Relaxed structures: In0.8125Al0.1875As/In0.6875Ga0.3125As0.5P0.5 on InP(001)

Each layer is strained to the substrate's lattice, and an alloy is one quasirandom cell.

A superlattice of the two layers (Al5As38Ga6In37P10), relaxed in r2SCAN:
96
Lattice="8.3226 0 0 0 8.3226 0 0 0 35.8089" pbc="T T T"
Al 4.213 4.209 0.847
In 8.259 4.23 0.838
In 4.201 8.282 0.834
In 8.264 8.241 0.861
As 2.173 4.205 2.206
As 2.087 8.301 2.338
As 6.135 4.279 2.377
As 6.214 8.215 2.489
In 2.114 2.132 3.803
In 6.21 2.119 3.866
In 2.118 6.207 3.875
Al 6.201 6.211 3.895
As 0.019 2.09 5.347
As 8.227 6.229 5.279
As 4.255 6.141 5.4
As 4.142 2.185 5.452
Al 4.17 4.174 6.876
In 8.313 4.177 6.886
In 4.167 8.313 6.873
In 8.311 8.304 6.879
As 2.187 4.175 8.317
As 6.134 4.16 8.332
As 2.09 8.319 8.436
As 6.228 0.003 8.45
In 2.127 2.124 9.956
In 6.202 2.122 9.956
In 2.124 6.208 9.953
In 6.199 6.204 9.952
As 0 6.224 11.448
As 8.317 2.098 11.463
As 4.176 2.184 11.601
As 4.161 6.142 11.583
Al 4.175 4.175 13.039
In 8.309 4.169 13.033
In 4.18 8.314 13.043
In 8.299 8.314 13.003
As 2.18 4.146 14.456
As 6.144 4.258 14.519
As 2.067 0.019 14.55
As 6.251 8.231 14.63
In 6.225 2.119 16.04
In 2.093 6.216 16.038
Al 6.231 6.208 16.021
In 2.105 2.111 16.096
As 4.271 6.208 17.485
As 8.216 6.198 17.465
As 8.301 2.115 17.606
As 4.192 2.107 17.655
In 4.216 8.26 19.08
In 8.267 8.275 19.061
In 4.181 4.221 19.184
In 8.305 4.203 19.158
As 2.082 8.296 20.547
P 2.073 4.196 20.596
As 6.239 8.218 20.722
As 6.254 4.266 20.79
In 2.102 2.11 22.044
In 2.059 6.223 22.114
In 6.222 2.053 22.208
Ga 6.273 6.271 22.212
P 8.257 6.324 23.529
As 0.059 1.984 23.65
As 4.228 6.23 23.614
As 4.101 2.094 23.733
Ga 0.062 8.224 24.95
In 0.008 4.236 24.993
Ga 4.098 8.28 24.998
Ga 4.148 4.204 25.054
As 6.255 8.305 26.24
P 6.153 4.176 26.326
P 2.068 8.188 26.311
P 2.164 4.279 26.393
In 2.063 2.053 27.706
Ga 2.096 6.252 27.741
In 6.27 2.101 27.76
In 6.224 6.222 27.806
P 0.124 6.236 29.104
P 4.035 6.249 29.135
P 0.015 2.085 29.218
As 4.156 2.072 29.267
In 0.066 4.197 30.64
In 0.018 8.285 30.632
In 4.1 4.251 30.706
In 4.148 8.23 30.705
As 2.068 0.001 32.238
P 2.061 4.175 32.197
As 6.267 4.295 32.182
As 6.258 8.19 32.236
In 6.23 2.101 33.621
In 2.098 2.146 33.713
In 2.038 6.193 33.722
Ga 6.291 6.219 33.706
As 4.269 6.138 35.133
P 8.212 6.238 35.097
As 8.289 2.072 35.201
As 4.203 2.191 35.266
